Relaxed structures from a DFT study of an adatom of Au on free-standing monolayer antimonene (buckled honeycomb)

They can include metastable forms and reference structures, such as a clean host or a free molecule. Learned potentials proposed many of the starting structures, and made any amorphous part.

A slab (AuSb162, charge -1), relaxed in r2SCAN+rVV10:
163
Lattice="36.6381 0 0 -18.3191 31.7295 0 0 0 18" pbc="T T F"
Sb 16.729 27.949 6.995
Sb 18.377 24.488 7.496
Sb -16.086 28.25 7.494
Sb -14.162 24.63 7.592
Sb 20.397 21.041 7.776
Sb -12.154 21.097 7.83
Sb -10.099 24.657 7.832
Sb -12.092 28.224 7.776
Sb 4.077 0.013 7.878
Sb 16.276 21.144 7.881
Sb 8.168 0.016 8.034
Sb 36.484 0.1 7.971
Sb 22.417 17.548 8.002
Sb -10.142 17.577 8.046
Sb 18.319 17.599 8.036
Sb -8.082 21.119 7.979
Sb -6.045 24.674 8.048
Sb 14.086 24.764 7.973
Sb -8.058 28.221 8.003
Sb 6.097 3.543 8.109
Sb -6.071 17.592 8.124
Sb 14.229 17.629 8.111
Sb -4.022 21.141 8.125
Sb 12.238 0.017 8.216
Sb 1.983 3.524 8.156
Sb 10.187 3.539 8.208
Sb 4.049 7.041 8.216
Sb 8.137 7.056 8.226
Sb 6.101 10.573 8.241
Sb -4.058 14.066 8.241
Sb 0.01 14.083 8.243
Sb 4.078 14.1 8.245
Sb 8.143 14.11 8.241
Sb 12.207 14.105 8.227
Sb 16.278 14.089 8.209
Sb 20.353 14.072 8.216
Sb 24.43 14.051 8.212
Sb 28.511 14.056 8.225
Sb -2.006 17.611 8.195
Sb 2.058 17.63 8.244
Sb 10.176 17.654 8.218
Sb 0.038 21.161 8.242
Sb 12.19 21.202 8.159
Sb -1.989 24.689 8.227
Sb -4.024 28.226 8.213
Sb -0.043 7.019 8.307
Sb 12.214 7.057 8.301
Sb -2.048 10.537 8.317
Sb 2.025 10.557 8.259
Sb 10.175 10.579 8.261
Sb 14.245 10.574 8.301
Sb 6.12 17.649 8.26
Sb 4.099 21.185 8.319
Sb 8.149 21.208 8.309
Sb 16.303 0.019 8.402
Sb 14.259 3.537 8.353
Sb 16.285 7.051 8.404
Sb 26.44 10.547 8.399
Sb 30.526 10.529 8.37
Sb 18.315 10.563 8.353
Sb 22.384 10.55 8.401
Sb 2.074 24.708 8.372
Sb 0.016 28.237 8.401
Sb 18.326 3.535 8.514
Sb 34.495 3.454 8.473
Sb 20.35 7.042 8.514
Sb 32.535 6.987 8.482
Sb 6.145 24.74 8.484
Sb 10.187 24.81 8.475
Sb 20.368 0.024 8.597
Sb 24.412 7.029 8.596
Sb 28.44 7.041 8.572
Sb 4.052 28.258 8.575
Sb 22.386 3.528 8.677
Sb 30.425 3.537 8.725
Sb 8.08 28.292 8.725
Sb 24.432 0.032 8.802
Sb 26.437 3.505 8.801
Sb 28.488 0.007 9.014
Sb 16.463 25.951 9.036
Sb 12.199 28.407 8.983
Au 15.266 28.803 8.984
Sb 18.329 29.179 9.034
Sb 14.066 31.646 8.984
Sb 20.357 25.855 9.055
Sb 22.406 22.356 9.323
Sb -12.229 25.828 9.324
Sb 18.417 22.329 9.354
Sb -14.198 29.296 9.353
Sb -10.18 22.33 9.485
Sb 2.017 1.043 9.578
Sb 6.056 1.117 9.614
Sb 20.402 18.822 9.56
Sb 24.433 18.831 9.566
Sb 16.31 18.877 9.617
Sb 14.355 22.412 9.58
Sb -8.162 25.834 9.568
Sb -10.169 29.33 9.56
Sb -8.14 18.814 9.662
Sb -6.115 22.321 9.663
Sb 10.128 1.15 9.771
Sb 4.056 4.646 9.774
Sb 8.104 4.672 9.797
Sb 6.088 8.208 9.843
Sb -6.1 15.291 9.812
Sb -2.029 15.279 9.842
Sb 10.185 15.305 9.844
Sb 14.255 15.326 9.799
Sb 18.318 15.333 9.772
Sb 22.405 15.313 9.767
Sb 26.466 15.306 9.774
Sb -4.071 18.803 9.763
Sb 0.002 18.797 9.843
Sb 12.253 18.845 9.777
Sb -2.044 22.317 9.814
Sb -4.093 25.836 9.776
Sb -6.13 29.35 9.768
Sb 14.195 1.168 9.945
Sb 0.021 4.65 9.907
Sb 12.166 4.698 9.908
Sb 2.035 8.2 9.874
Sb 10.148 8.228 9.882
Sb 0.007 11.748 9.887
Sb 4.068 11.746 9.863
Sb -4.061 11.763 9.927
Sb 8.131 11.759 9.864
Sb 12.197 11.778 9.882
Sb 16.264 11.795 9.909
Sb 20.335 11.802 9.945
Sb 28.5 11.78 9.946
Sb 2.04 15.275 9.86
Sb 6.111 15.285 9.864
Sb 4.079 18.8 9.889
Sb 8.166 18.819 9.876
Sb 2.031 22.315 9.929
Sb 10.233 22.338 9.909
Sb -0.023 25.837 9.948
Sb 16.23 4.717 10.047
Sb -2.014 8.222 9.988
Sb 14.211 8.248 9.957
Sb 18.279 8.265 10.047
Sb 24.419 11.805 9.964
Sb 6.122 22.314 9.99
Sb -2.084 29.359 9.965
Sb 34.765 1.086 10.056
Sb 18.257 1.181 10.128
Sb 22.355 8.278 10.128
Sb 30.538 8.251 10.089
Sb 4.053 25.838 10.091
Sb 12.373 25.762 10.057
Sb 20.295 4.736 10.196
Sb 32.58 4.703 10.194
Sb 26.438 8.304 10.154
Sb 8.146 25.844 10.195
Sb 1.956 29.362 10.156
Sb 22.318 1.195 10.323
Sb 24.373 4.754 10.322
Sb 28.462 4.808 10.337
Sb 5.998 29.357 10.339
Sb 26.388 1.218 10.516
Sb 30.485 1.359 10.56
Sb 9.998 29.329 10.558
Sb 13.825 29.627 11.005
